Relaxed structures from a DFT study of interstitial H near the interface of amorphous SiO2 on amorphous InGaZnO4 (model 2)

They can include metastable forms and reference structures, such as a clean host or a free molecule. Learned potentials proposed many of the starting structures, and made any amorphous part.

A periodic cell (Ga20HIn20O150Si35Zn20, charge -1), relaxed in r2SCAN:
246
Lattice="11 0 0 0 11 0 0 0 26.7144" pbc="T T T"
O 6.891 1.228 0.065
In 0.11 9.129 0.077
O 3.573 9.066 0.149
Zn 8.956 1.054 0.209
O 7.133 3.716 0.528
Zn 10.649 3.429 0.616
O 6.739 6.758 0.697
H 9.28 7.5 0.805
O 6.814 9.333 0.926
O 9.714 10.483 1.013
Zn 5.839 10.972 0.967
Ga 2.559 10.569 1.146
Zn 2.708 7.58 1.266
O 9.902 7.86 1.45
O 9.422 2.325 1.687
O 4.01 6.252 1.689
O 4.222 0.039 1.846
Zn 2.227 2.645 1.752
O 1.469 9.207 1.808
O 0.852 4.152 2.009
O 9.014 5.319 1.953
O 1.583 0.898 2.12
Zn 10.839 6.228 2.282
In 8.434 9.326 2.402
Zn 10.525 0.787 2.473
In 7.886 3.383 2.642
In 5.757 6.703 2.608
O 3.477 3.361 2.94
O 1.546 6.852 2.894
In 2.927 5.309 3.272
O 6.561 1.99 3.397
O 7.533 7.648 3.446
Ga 4.583 10.243 3.524
O 6.763 5.08 3.629
O 8.944 10.932 3.568
Ga 1.611 8.584 3.653
O 3.525 8.756 3.709
O 6.408 10.179 3.736
Ga 8.531 5.964 3.772
Zn 4.767 2.413 3.983
In 0.134 3.681 3.954
O 0.176 1.671 4.248
Zn 1.914 0.832 4.268
O 10.168 6.605 4.32
O 9.123 4.047 4.358
O 4.485 6.303 4.445
O 3.856 0.636 4.492
Ga 7.323 0.701 4.513
O 0.903 10.032 4.611
O 1.64 4.699 5.125
Zn 10.09 0.134 5.188
Zn 6.9 8.664 5.159
Ga 5.769 5.155 5.332
O 1.792 7.802 5.533
Ga 3.72 7.752 5.479
O 4.597 3.655 5.574
O 8.638 1.374 5.697
O 5.039 9.053 5.953
In 0.261 6.349 6.135
O 6.662 6.763 6.145
O 8.357 9.568 6.073
O 6.189 0.96 6.247
Ga 2.821 3.63 6.175
O 2.396 1.809 6.308
In 9.043 3.285 6.431
O 7.05 4.249 6.431
In 4.279 0.124 6.533
Ga 1.091 9.496 6.47
O 0.003 10.993 6.95
O 9.552 5.336 7.14
O 3.971 6.712 7.051
Zn 7.88 0.427 7.335
Zn 6.162 2.705 7.284
O 2.699 9.879 7.265
Ga 0.91 1.506 7.433
O 10.917 3.049 7.41
Ga 7.738 5.824 7.353
O 10.881 8.325 7.448
Zn 5.565 7.774 7.505
Ga 9.063 8.852 7.579
O 2.85 4.123 7.933
O 8.055 2.306 8.154
O 1.084 6.107 8.216
Ga 2.987 5.965 8.389
O 8.208 7.435 8.395
O 4.423 0.632 8.604
Zn 0.015 4.52 8.683
O 8.393 10.15 8.781
Zn 3.36 2.504 8.895
O 5.428 3.061 9.03
O 1.675 1.442 9.11
O 7.204 5.261 9.098
O 5.428 8.76 9.07
Ga 0.68 7.819 9.239
In 3.541 9.721 9.183
O 2.596 7.749 9.578
Ga 8.614 2.721 9.833
O 4.189 5.759 9.832
Ga 8.734 6.185 9.838
Ga 5.668 4.645 9.942
O 0.543 9.586 10.028
Zn 9.874 10.576 10.002
O 9.964 1.513 10.19
O 9.511 4.397 10.176
O 10.349 7.082 10.266
In 7.071 8.95 10.287
In 5.287 1.325 10.449
Ga 0.697 1.997 10.538
O 3.704 2.634 10.874
O 1.053 3.81 10.869
O 7.377 2.166 11.127
Ga 3.713 7.09 11.139
O 3.52 10.607 11.077
O 7.902 7.127 11.209
O 6.133 10.611 11.345
O 8.78 9.745 11.518
Ga 2.755 3.915 11.671
O 5.906 4.735 11.784
In 1.593 10.115 11.751
Zn 10.593 4.682 11.928
O 5.316 7.849 11.889
O 0.912 1.093 12.115
O 2.988 5.69 12.248
In 9.682 7.95 12.262
O 2.726 8.274 12.303
In 7.711 0.415 12.409
Zn 6.918 3.379 12.696
In 4.444 9.648 12.746
In 6.704 6.414 12.783
O 10.785 6.296 12.892
Zn 1.482 7.038 13.159
O 0.323 9.064 13.323
O 6.226 1.796 13.507
O 2.624 3.411 13.45
O 10.354 3.449 13.627
O 8.082 4.723 13.57
O 2.459 10.507 13.82
O 9.004 0.7 13.894
In 0.98 2.097 13.896
O 8.18 7.58 13.86
O 5.594 10.434 14.247
In 3.503 5.081 14.253
O 5.312 6.217 14.446
Si 1.166 9.853 14.499
Si 9.188 4.076 14.59
Si 5.64 0.956 14.771
O 0.197 0.056 15.042
O 2.194 6.489 15.081
O 4.193 1.535 15.245
Si 9.559 10.96 15.179
Si 8.189 8.094 15.387
O 9.008 9.471 15.393
O 8.319 3.004 15.455
Si 5.327 7.229 15.743
O 4.051 8.221 15.673
O 1.657 2.45 15.754
O 9.871 4.984 15.778
O 1.466 8.908 15.774
O 6.629 8.14 15.854
O 6.621 1.113 16.072
Si 3.188 2.4 16.139
Si 2.536 7.745 16.056
O 3.889 3.977 16.165
O 9.219 0.764 16.533
Si 8.007 1.825 16.503
O 8.883 7.208 16.534
O 5.128 6.206 16.993
Si 9.406 5.803 17.094
Si 4.665 4.726 17.429
O 2.53 7.451 17.636
O 3.197 1.921 17.677
O 5.92 3.852 17.862
O 8.239 5.04 17.923
O 7.989 2.388 18.017
O 10.561 6.125 18.185
O 0.763 0.749 18.418
Si 7.404 3.795 18.511
O 3.64 4.809 18.652
Si 2.043 1.735 18.783
Si 2.567 7.881 19.188
O 1.422 3.153 19.253
O 9.88 9.729 19.279
O 2.974 9.425 19.42
Si 10.863 0.018 19.566
Si 10.864 6.506 19.733
O 1.128 7.503 19.798
O 2.904 1.04 19.977
O 3.64 7.023 20.021
O 7.36 3.804 20.12
Si 3.804 5.432 20.143
O 9.919 1.092 20.354
O 0.148 5.107 20.523
O 9.701 7.382 20.47
Si 2.563 10.557 20.515
Si 9.312 8.949 20.631
O 0.966 10.48 20.64
Si 1.284 3.951 20.654
O 5.274 5.238 20.705
O 2.677 4.701 21.035
O 7.724 9.002 21.007
Si 6.508 4.441 21.339
Si 9.406 0.556 21.806
O 1.012 2.81 21.766
O 7.788 0.49 21.944
O 9.842 9.946 21.86
O 3.211 10.364 21.954
O 7.415 5.496 22.125
O 5.878 3.284 22.267
O 5.682 9.834 22.347
Si 7.272 9.959 22.271
O 10.043 1.508 22.937
Si 4.407 10.567 22.999
Si 0.479 2.234 23.169
O 4.809 1.103 23.259
O 9.633 4.939 23.37
Si 8.28 5.841 23.441
O 8.87 7.358 23.389
Si 5.262 2.61 23.579
O 7.865 9.658 23.762
O 1.381 1.169 24.009
O 3.914 3.344 24.158
O 0.513 3.466 24.197
O 0.926 5.997 24.319
Si 8.916 8.604 24.425
O 3.942 9.902 24.383
Si 10.781 4.86 24.486
O 6.402 2.703 24.735
O 7.45 5.545 24.765
O 3.216 7.351 24.816
O 10.341 9.139 24.875
Si 2.06 6.374 25.419
O 5.622 8.259 25.446
Si 4.039 8.641 25.386
Si 1.172 1.246 25.637
Si 3.412 3.487 25.694
O 8.234 8.062 25.838
O 2.771 4.954 25.91
O 10.168 4.83 26.006
O 10.722 1.759 26.131
O 2.286 2.381 26.216
O 1.564 10.803 26.259
Si 6.266 2.688 26.354
Si 6.772 8.126 26.548
O 4.681 3.031 26.636
O 1.316 7.154 26.621
In 8.189 5.401 26.659

A periodic cell (Ga20HIn20O150Si35Zn20, charge -1), relaxed in r2SCAN:
246
Lattice="11 0 0 0 11 0 0 0 26.7144" pbc="T T T"
H 0.643 6.314 0.009
In 8.416 5.834 0.148
O 3.412 8.991 0.105
In 10.947 9.203 0.106
Zn 9.022 1.177 0.237
O 7.046 1.419 0.157
O 7.277 3.955 0.507
Zn 10.739 3.505 0.634
O 6.724 6.988 0.756
O 6.848 9.582 0.98
Ga 2.567 10.515 1.12
O 9.713 10.584 1.05
O 9.785 7.784 1.234
Zn 2.701 7.578 1.334
Zn 6.116 0.377 1.497
O 3.952 6.199 1.66
O 9.532 2.419 1.776
Zn 2.357 2.512 1.791
O 1.423 9.144 1.772
O 4.261 10.96 1.794
O 1.045 4.036 2.005
O 9.064 5.331 2.114
O 1.62 0.816 2.154
In 8.5 9.18 2.33
Zn 10.532 0.755 2.499
Zn 10.626 6.598 2.507
In 7.871 3.411 2.586
In 5.705 6.637 2.595
O 3.649 3.33 2.858
O 1.472 6.816 2.908
O 6.566 1.82 3.173
In 2.841 5.202 3.192
O 7.462 7.598 3.476
Ga 4.518 10.189 3.483
O 6.707 5.007 3.631
O 8.917 10.794 3.575
Ga 1.584 8.562 3.658
O 3.49 8.684 3.66
O 6.336 10.153 3.743
In 0.057 3.637 3.828
Ga 8.444 5.93 3.902
Zn 4.804 2.338 3.999
O 0.147 1.64 4.24
Zn 1.892 0.807 4.303
O 9.095 4.051 4.402
O 4.419 6.224 4.417
O 3.837 0.589 4.48
Ga 7.327 0.62 4.471
O 10.022 6.739 4.464
O 0.89 10.002 4.62
O 1.585 4.625 5.067
Zn 6.862 8.638 5.133
Zn 10.069 0.099 5.175
Ga 5.704 5.104 5.339
Ga 3.689 7.669 5.46
O 1.771 7.764 5.537
O 8.61 1.354 5.641
O 4.568 3.577 5.572
O 4.989 8.988 5.934
Ga 2.771 3.579 6.138
O 6.634 6.708 6.126
O 8.266 9.563 6.119
O 6.162 0.943 6.192
In 0.239 6.302 6.153
O 2.349 1.758 6.283
In 9.032 3.241 6.436
O 7.017 4.205 6.424
In 4.274 0.062 6.513
Ga 1.067 9.459 6.478
O 10.965 10.956 6.943
O 3.967 6.641 7.039
O 9.527 5.288 7.161
Zn 7.853 0.374 7.299
Zn 6.138 2.659 7.277
Ga 7.707 5.775 7.347
O 2.669 9.864 7.272
Ga 0.884 1.461 7.438
O 10.89 3.002 7.437
Zn 5.545 7.738 7.491
O 10.857 8.294 7.458
Ga 9.035 8.817 7.583
O 2.822 4.075 7.898
O 8.038 2.245 8.139
O 1.074 6.072 8.219
Ga 2.974 5.91 8.378
O 8.179 7.392 8.379
O 4.425 0.601 8.582
Zn 10.999 4.486 8.694
O 8.379 10.114 8.795
Zn 3.349 2.472 8.878
O 5.412 3.03 9.024
O 1.668 1.404 9.107
O 7.184 5.221 9.098
O 5.415 8.731 9.056
Ga 0.671 7.794 9.243
In 3.53 9.699 9.179
O 2.587 7.728 9.571
Ga 8.604 2.686 9.815
O 4.159 5.715 9.832
Ga 8.716 6.155 9.826
Ga 5.649 4.611 9.944
O 0.53 9.556 10.044
Zn 9.863 10.551 10.002
O 9.959 1.488 10.192
O 9.493 4.367 10.174
O 10.332 7.052 10.255
In 7.054 8.932 10.286
In 5.268 1.298 10.444
Ga 0.694 1.979 10.533
O 3.687 2.617 10.861
O 1.048 3.795 10.857
O 7.365 2.147 11.113
Ga 3.702 7.077 11.13
O 3.522 10.596 11.071
O 7.894 7.109 11.197
O 6.129 10.594 11.348
O 8.773 9.728 11.526
Ga 2.754 3.91 11.661
O 5.893 4.719 11.785
In 1.593 10.106 11.754
Zn 10.589 4.673 11.916
O 5.31 7.836 11.877
O 0.917 1.085 12.115
O 2.978 5.686 12.245
In 9.68 7.935 12.25
O 2.728 8.27 12.3
In 7.713 0.406 12.405
Zn 6.929 3.369 12.681
In 6.702 6.402 12.776
In 4.447 9.639 12.751
O 10.79 6.288 12.879
Zn 1.477 7.045 13.169
O 0.327 9.049 13.336
O 2.635 3.41 13.444
O 6.243 1.792 13.503
O 8.092 4.72 13.549
O 10.363 3.448 13.621
O 2.462 10.502 13.82
O 9.017 0.73 13.878
In 0.988 2.097 13.892
O 8.181 7.574 13.851
In 3.504 5.087 14.248
O 5.599 10.437 14.252
O 5.318 6.216 14.445
Si 1.168 9.851 14.505
Si 9.198 4.085 14.579
Si 5.652 0.962 14.771
O 0.198 0.059 15.037
O 2.203 6.498 15.093
O 4.203 1.549 15.228
Si 9.558 10.984 15.166
Si 8.2 8.105 15.373
O 8.985 9.501 15.363
O 8.326 3.03 15.461
O 1.672 2.468 15.747
Si 5.338 7.231 15.74
O 4.065 8.229 15.661
O 9.89 5.006 15.751
O 1.479 8.918 15.787
O 6.646 8.131 15.857
O 6.627 1.139 16.078
Si 3.205 2.419 16.124
Si 2.554 7.756 16.064
O 3.913 3.992 16.166
O 9.222 0.785 16.525
Si 8.014 1.852 16.511
O 8.933 7.244 16.516
O 5.131 6.219 16.996
Si 9.443 5.831 17.07
Si 4.686 4.736 17.438
O 2.571 7.474 17.648
O 3.223 1.949 17.663
O 5.954 3.885 17.881
O 8.271 5.077 17.897
O 8.011 2.424 18.026
O 10.607 6.14 18.16
O 0.804 0.753 18.388
Si 7.443 3.843 18.518
O 3.677 4.803 18.676
Si 2.067 1.754 18.762
Si 2.613 7.883 19.207
O 9.932 9.733 19.239
O 1.432 3.157 19.255
Si 10.906 0.025 19.54
O 3.029 9.423 19.46
Si 10.896 6.513 19.714
O 1.17 7.498 19.805
O 2.942 1.064 19.944
O 3.684 7.013 20.034
O 7.431 3.912 20.13
Si 3.832 5.419 20.172
O 9.956 1.108 20.308
O 9.728 7.391 20.438
O 0.155 5.112 20.508
Si 2.608 10.593 20.51
Si 9.337 8.958 20.584
O 1.009 10.504 20.625
Si 1.289 3.955 20.656
O 5.279 5.205 20.787
O 7.744 9.004 20.941
O 2.679 4.705 21.045
Si 6.548 4.43 21.387
Si 9.398 0.569 21.741
O 7.774 0.499 21.807
O 1.003 2.832 21.783
O 9.855 9.966 21.805
O 3.268 10.495 21.95
O 5.975 3.174 22.222
Si 7.277 9.972 22.191
O 7.371 5.45 22.302
O 5.692 9.753 22.309
O 10.013 1.507 22.898
Si 4.471 10.547 23.002
Si 0.446 2.227 23.166
O 5.058 1 23.369
O 9.684 5.053 23.407
O 8.802 7.438 23.381
Si 8.297 5.901 23.549
Si 5.439 2.543 23.591
O 7.907 9.782 23.682
O 1.351 1.17 24.009
O 4.045 3.22 24.128
O 0.439 3.438 24.22
O 1.098 5.914 24.186
O 3.868 9.88 24.333
Si 8.886 8.699 24.401
Si 10.85 4.897 24.481
O 6.575 2.796 24.728
O 3.329 7.312 24.788
O 10.354 9.141 24.844
O 7.634 5.646 24.966
Si 2.263 6.221 25.255
Si 4.03 8.675 25.383
O 5.614 8.437 25.51
Si 1.21 1.25 25.643
Si 3.564 3.374 25.665
O 2.927 4.853 25.806
O 8.161 8.283 25.808
O 10.399 5.03 26.063
O 10.802 1.833 26.189
O 2.424 2.298 26.189
O 1.522 10.793 26.265
Si 6.457 2.862 26.357
O 1.409 6.899 26.532
O 4.839 3.063 26.626
Si 6.765 8.374 26.62

A periodic cell (Ga20HIn20O150Si35Zn20, charge -1), relaxed in r2SCAN:
246
Lattice="11 0 0 0 11 0 0 0 26.7144" pbc="T T T"
O 6.89 1.262 0.046
O 1.426 6.834 -0.001
In 10.926 9.062 0.026
In 8.361 5.569 0.074
O 3.486 9.009 0.097
Zn 8.888 0.924 0.227
Zn 10.581 3.215 0.525
O 7.171 3.805 0.52
O 6.843 6.868 0.747
Zn 5.639 0.083 0.784
O 9.946 7.29 0.792
O 6.57 9.41 0.895
O 9.557 10.307 1.085
Ga 2.431 10.464 1.1
Zn 2.772 7.561 1.301
Zn 0.279 5.957 1.498
H 9.407 7.498 1.566
O 9.358 2.229 1.671
Zn 2.22 2.552 1.706
O 4.063 6.227 1.727
O 1.339 9.077 1.74
O 4.091 0.016 1.78
O 0.814 4.029 1.841
O 1.478 0.824 2.055
O 9.07 5.243 2.074
Zn 10.464 0.764 2.519
In 8.068 9.545 2.475
In 5.828 6.698 2.616
In 7.924 3.441 2.658
O 3.388 3.336 2.932
O 1.47 6.719 2.894
In 2.993 5.319 3.341
O 6.554 2.095 3.435
O 7.56 7.72 3.43
Ga 4.515 10.237 3.464
O 8.874 0.049 3.611
Ga 1.475 8.474 3.633
O 3.429 8.758 3.649
O 6.853 5.148 3.691
O 6.351 10.261 3.725
Ga 8.69 6.01 3.81
In 0.197 3.713 3.876
Zn 4.732 2.445 3.964
Zn 1.882 0.766 4.19
O 0.206 1.702 4.245
O 3.816 0.644 4.442
O 9.237 4.103 4.427
O 4.529 6.358 4.455
Ga 7.279 0.815 4.574
O 10.022 6.903 4.638
O 0.843 10 4.565
O 1.643 4.705 5.135
Zn 10.066 0.18 5.205
Zn 6.91 8.667 5.197
Ga 5.813 5.193 5.342
O 4.584 3.726 5.518
O 1.775 7.8 5.519
Ga 3.699 7.797 5.455
O 8.638 1.438 5.746
O 5.022 9.094 5.903
O 8.316 9.637 6.12
Ga 2.835 3.654 6.187
In 0.24 6.361 6.208
O 6.663 6.803 6.19
O 6.169 1.011 6.252
O 2.468 1.825 6.367
Ga 1.085 9.503 6.437
In 4.242 0.184 6.509
In 9.098 3.331 6.476
O 7.067 4.28 6.456
O 0.029 0.023 6.922
O 3.946 6.773 7.045
O 2.694 9.898 7.243
Zn 6.21 2.735 7.324
O 9.555 5.334 7.276
Zn 7.893 0.454 7.361
Ga 0.948 1.515 7.445
Ga 7.743 5.855 7.388
O 10.969 3.068 7.456
Zn 5.536 7.825 7.497
O 10.895 8.368 7.487
Ga 9.072 8.88 7.588
O 2.883 4.159 7.941
O 8.077 2.333 8.186
O 1.099 6.132 8.248
Ga 3.002 6.001 8.392
O 8.22 7.472 8.425
O 4.434 0.657 8.597
Zn 0.062 4.525 8.755
O 8.415 10.177 8.806
Zn 3.372 2.526 8.895
O 1.697 1.44 9.131
O 5.439 3.085 9.05
O 7.21 5.292 9.13
O 5.437 8.803 9.066
In 3.542 9.759 9.17
Ga 0.694 7.858 9.261
O 2.61 7.793 9.591
O 4.205 5.796 9.834
Ga 8.629 2.745 9.866
Ga 8.76 6.201 9.85
Ga 5.674 4.671 9.961
Zn 9.887 10.599 10.032
O 0.556 9.615 10.065
O 9.978 1.536 10.224
O 9.516 4.417 10.226
O 10.372 7.101 10.286
In 7.088 8.961 10.284
In 5.287 1.337 10.456
Ga 0.717 2.014 10.549
O 3.709 2.659 10.88
O 1.065 3.84 10.853
O 7.382 2.184 11.141
Ga 3.729 7.124 11.143
O 3.544 10.636 11.078
O 7.926 7.146 11.223
O 6.153 10.629 11.347
O 8.794 9.76 11.539
Ga 2.766 3.949 11.672
O 5.901 4.759 11.807
In 1.623 10.146 11.774
Zn 10.608 4.705 11.95
O 5.341 7.873 11.883
O 0.94 1.123 12.131
O 3.001 5.724 12.249
In 9.703 7.969 12.277
O 2.758 8.308 12.32
In 7.728 0.434 12.416
Zn 6.924 3.4 12.701
In 4.48 9.674 12.742
In 6.723 6.437 12.791
O 10.813 6.319 12.909
Zn 1.502 7.08 13.18
O 0.351 9.08 13.349
O 6.254 1.812 13.514
O 2.629 3.454 13.453
O 10.366 3.46 13.628
O 8.096 4.74 13.57
O 2.478 10.538 13.836
O 9.022 0.724 13.902
In 1.001 2.122 13.911
O 8.2 7.597 13.874
In 3.523 5.119 14.255
O 5.622 10.451 14.255
O 5.33 6.256 14.455
Si 1.189 9.88 14.521
Si 9.2 4.09 14.589
Si 5.664 0.975 14.776
O 0.214 0.083 15.055
O 2.223 6.527 15.102
O 4.212 1.559 15.222
Si 9.575 10.987 15.189
Si 8.217 8.115 15.4
O 9.027 9.497 15.401
O 8.331 3.028 15.464
O 4.079 8.257 15.7
O 1.689 2.487 15.763
O 9.894 5.003 15.763
Si 5.351 7.258 15.76
O 1.496 8.944 15.802
O 6.66 8.158 15.877
O 6.632 1.141 16.087
Si 3.224 2.43 16.129
Si 2.566 7.778 16.084
O 3.936 4 16.159
O 9.231 0.79 16.544
Si 8.02 1.852 16.517
O 8.927 7.233 16.54
O 5.147 6.231 17.005
Si 9.449 5.821 17.084
Si 4.694 4.748 17.438
O 3.251 1.94 17.662
O 2.564 7.482 17.664
O 5.956 3.895 17.892
O 8.286 5.068 17.928
O 8.008 2.42 18.03
O 10.631 6.124 18.152
O 0.827 0.721 18.352
Si 7.444 3.834 18.531
Si 2.079 1.73 18.744
O 3.655 4.809 18.651
O 1.426 3.133 19.22
Si 2.603 7.872 19.228
O 9.947 9.694 19.178
Si 10.901 0 19.486
O 3.018 9.409 19.491
Si 10.896 6.487 19.711
O 1.163 7.477 19.826
O 2.937 1.045 19.944
O 3.672 6.994 20.049
O 7.421 3.865 20.142
O 9.923 1.079 20.223
Si 3.81 5.398 20.157
O 9.71 7.362 20.407
O 0.143 5.079 20.496
Si 9.319 8.931 20.515
Si 2.579 10.585 20.525
Si 1.276 3.919 20.627
O 0.979 10.506 20.609
O 5.263 5.169 20.746
O 7.717 8.98 20.834
O 2.664 4.668 21.024
Si 6.515 4.396 21.375
O 7.731 0.478 21.709
Si 9.355 0.547 21.656
O 0.99 2.773 21.731
O 9.81 9.945 21.739
O 3.197 10.482 21.987
Si 7.232 9.949 22.076
O 5.912 3.154 22.214
O 5.643 9.752 22.173
O 7.331 5.437 22.269
O 9.963 1.482 22.816
Si 4.456 10.499 22.973
Si 0.411 2.16 23.101
O 5.035 0.952 23.368
O 9.616 4.973 23.397
O 8.792 7.398 23.36
Si 8.259 5.87 23.518
Si 5.362 2.512 23.572
O 7.835 9.736 23.573
O 1.29 1.067 23.93
O 3.946 3.15 24.099
O 0.421 3.357 24.168
O 0.95 5.874 24.328
Si 8.831 8.695 24.335
O 3.957 9.78 24.319
Si 10.765 4.78 24.489
O 6.481 2.792 24.719
O 3.162 7.256 24.791
O 10.284 9.185 24.784
O 7.546 5.644 24.916
Si 2.115 6.186 25.411
Si 3.983 8.544 25.354
O 5.534 8.11 25.459
Si 1.119 1.111 25.559
Si 3.443 3.299 25.631
O 2.849 4.778 25.83
O 8.099 8.356 25.752
O 10.217 4.728 26.029
O 10.664 1.589 26.086
O 2.286 2.213 26.134
O 1.476 10.666 26.19
Si 6.337 2.762 26.342
Si 6.715 8.187 26.534
O 4.71 2.921 26.603

A periodic cell (Ga20HIn20O150Si35Zn20, charge +1), relaxed in HSE06:
246
Lattice="11 0 0 0 11 0 0 0 26.7144" pbc="T T T"
O 6.869 1.227 0.102
O 1.287 6.935 0.052
In 0.054 9.229 0.093
Zn 8.895 1.069 0.218
O 3.539 9.076 0.152
Zn 10.611 3.36 0.571
O 7.121 3.716 0.568
H 9.235 7.663 0.632
O 6.738 6.749 0.704
O 6.789 9.315 0.918
Zn 5.785 10.935 0.922
O 9.664 10.516 1.044
Ga 2.531 10.565 1.158
Zn 2.736 7.617 1.288
O 9.861 7.876 1.338
Zn 0.066 6.159 1.642
O 9.389 2.336 1.708
Zn 2.26 2.645 1.694
O 4.029 6.293 1.735
O 1.431 9.188 1.793
O 4.197 0.014 1.855
O 0.834 4.138 1.919
O 9.093 5.361 1.927
O 1.578 0.91 2.115
In 8.407 9.348 2.385
Zn 10.498 0.81 2.489
In 5.805 6.683 2.603
In 7.92 3.442 2.682
O 1.462 6.801 2.897
O 3.4 3.396 2.973
In 2.945 5.366 3.299
O 6.574 2.081 3.444
O 7.532 7.696 3.406
Ga 4.555 10.246 3.545
O 6.861 5.142 3.628
O 8.921 10.925 3.579
Ga 8.677 6.066 3.697
Ga 1.537 8.536 3.654
O 3.468 8.769 3.698
O 6.384 10.225 3.725
In 0.192 3.707 3.872
Zn 4.746 2.451 3.979
Zn 1.902 0.83 4.249
O 0.182 1.72 4.221
O 9.241 4.132 4.334
O 4.521 6.347 4.426
O 3.849 0.655 4.499
Ga 7.301 0.737 4.511
O 10.042 6.87 4.553
O 0.89 10.032 4.588
O 1.621 4.716 5.078
Zn 10.073 0.166 5.184
Zn 6.915 8.696 5.15
Ga 5.81 5.195 5.309
O 4.583 3.745 5.521
O 1.776 7.814 5.525
Ga 3.709 7.794 5.458
O 8.628 1.429 5.665
O 5.031 9.092 5.906
O 6.649 6.787 6.142
O 8.322 9.635 6.103
O 6.18 0.997 6.244
Ga 2.821 3.687 6.153
In 0.203 6.435 6.18
O 2.406 1.874 6.29
In 9.059 3.317 6.401
O 7.077 4.27 6.391
In 4.286 0.158 6.539
Ga 1.098 9.538 6.453
O 0.035 0.05 6.902
O 3.94 6.775 7.027
O 9.547 5.332 7.142
O 2.71 9.914 7.248
Zn 7.888 0.452 7.327
Zn 6.21 2.741 7.292
Ga 7.747 5.85 7.327
Ga 0.921 1.562 7.409
O 10.922 3.093 7.357
Zn 5.547 7.803 7.482
O 10.879 8.396 7.452
Ga 9.05 8.889 7.586
O 2.854 4.196 7.896
O 8.073 2.335 8.138
O 1.05 6.143 8.178
O 8.224 7.441 8.343
Ga 2.96 6.037 8.371
O 4.412 0.661 8.597
Zn 10.964 4.555 8.66
O 8.378 10.166 8.789
Zn 3.338 2.583 8.893
O 5.414 3.111 9.001
O 5.429 8.807 9.035
O 1.665 1.52 9.086
O 7.177 5.308 9.056
Ga 0.647 7.871 9.246
In 3.544 9.745 9.175
O 2.556 7.785 9.54
Ga 8.603 2.731 9.836
O 4.174 5.821 9.802
Ga 8.698 6.22 9.824
Ga 5.648 4.699 9.915
O 9.482 4.422 10.146
O 0.487 9.618 10.051
Zn 9.809 10.604 10.063
O 9.964 1.542 10.169
O 10.306 7.119 10.234
In 7.011 8.986 10.317
In 5.287 1.389 10.415
Ga 0.691 2.013 10.538
O 3.721 2.69 10.858
O 1.04 3.82 10.874
O 7.351 2.174 11.106
O 3.464 10.589 11.057
Ga 3.688 7.095 11.151
O 7.856 7.162 11.182
O 6.079 10.671 11.289
O 8.694 9.758 11.535
Ga 2.731 3.919 11.693
O 5.93 4.78 11.737
In 1.554 10.125 11.754
Zn 10.569 4.687 11.931
O 5.287 7.896 11.87
O 0.917 1.117 12.111
O 2.998 5.686 12.25
In 9.632 7.97 12.261
O 2.689 8.271 12.274
In 7.591 0.412 12.461
Zn 6.906 3.412 12.68
In 4.368 9.66 12.749
O 10.757 6.332 12.83
In 6.67 6.443 12.778
Zn 1.445 7.061 13.183
O 0.296 9.068 13.3
O 6.177 1.848 13.491
O 2.588 3.431 13.459
O 10.327 3.462 13.611
O 8.065 4.734 13.564
O 8.143 7.586 13.838
O 2.431 10.483 13.798
O 8.952 0.67 13.869
In 0.941 2.119 13.898
O 5.592 10.486 14.157
In 3.456 5.09 14.282
O 5.266 6.227 14.417
Si 1.128 9.855 14.487
Si 9.162 4.081 14.588
Si 5.604 0.99 14.751
O 0.155 0.062 14.998
O 2.163 6.514 15.07
O 4.155 1.535 15.231
Si 9.518 10.948 15.16
O 8.308 2.994 15.436
Si 8.157 8.086 15.376
O 8.992 9.452 15.369
O 4.021 8.232 15.641
O 1.633 2.441 15.74
Si 5.29 7.232 15.723
O 9.851 4.985 15.765
O 6.592 8.142 15.818
O 1.434 8.918 15.757
O 6.593 1.123 16.039
Si 3.157 2.397 16.14
Si 2.512 7.766 16.054
O 3.853 3.976 16.162
O 9.177 0.749 16.509
Si 7.979 1.822 16.488
O 8.833 7.188 16.513
O 5.078 6.206 16.959
Si 9.387 5.8 17.088
Si 4.646 4.726 17.422
O 2.521 7.476 17.626
O 3.17 1.918 17.67
O 5.92 3.868 17.815
O 8.244 5.024 17.926
O 7.958 2.38 18
O 10.546 6.146 18.162
O 0.757 0.742 18.427
Si 7.386 3.791 18.497
O 3.654 4.795 18.666
Si 2.032 1.727 18.79
Si 2.565 7.877 19.189
O 1.41 3.138 19.269
O 9.886 9.728 19.276
O 2.966 9.416 19.435
Si 10.863 0.013 19.576
Si 10.853 6.504 19.714
O 1.131 7.478 19.789
O 2.907 1.034 19.969
O 3.648 7.015 20.003
O 7.312 3.803 20.103
Si 3.788 5.426 20.155
O 9.909 1.082 20.357
O 0.112 5.099 20.496
O 9.701 7.382 20.458
Si 2.564 10.558 20.516
Si 1.256 3.958 20.65
Si 9.309 8.943 20.614
O 0.967 10.49 20.655
O 5.229 5.21 20.777
O 2.636 4.721 21.031
O 7.722 8.987 20.993
Si 6.485 4.41 21.347
Si 9.39 0.54 21.797
O 0.982 2.846 21.793
O 7.775 0.467 21.945
O 9.828 9.934 21.853
O 3.226 10.389 21.952
O 7.396 5.455 22.146
O 5.904 3.227 22.279
Si 7.274 9.933 22.256
O 5.687 9.782 22.358
O 10.024 1.486 22.937
Si 4.42 10.53 22.998
Si 0.446 2.224 23.165
O 4.872 1.039 23.333
O 9.608 4.91 23.399
Si 8.259 5.817 23.447
O 8.866 7.325 23.403
Si 5.298 2.56 23.592
O 7.87 9.636 23.755
O 1.355 1.16 24.009
O 3.933 3.276 24.162
O 0.459 3.42 24.246
O 0.908 5.95 24.378
Si 8.904 8.579 24.416
O 3.914 9.844 24.364
Si 10.75 4.827 24.505
O 6.415 2.71 24.77
O 7.441 5.545 24.786
O 3.133 7.328 24.912
O 10.326 9.093 24.91
Si 3.996 8.618 25.393
Si 2.041 6.278 25.484
O 5.569 8.215 25.474
Si 1.153 1.232 25.624
Si 3.429 3.424 25.681
O 8.203 8.055 25.835
O 2.802 4.885 25.92
O 10.146 4.825 26.037
O 10.704 1.712 26.153
O 2.282 2.344 26.225
O 1.536 10.794 26.267
Si 6.263 2.688 26.38
Si 6.745 8.106 26.541
O 4.672 2.986 26.662
In 8.165 5.391 26.663
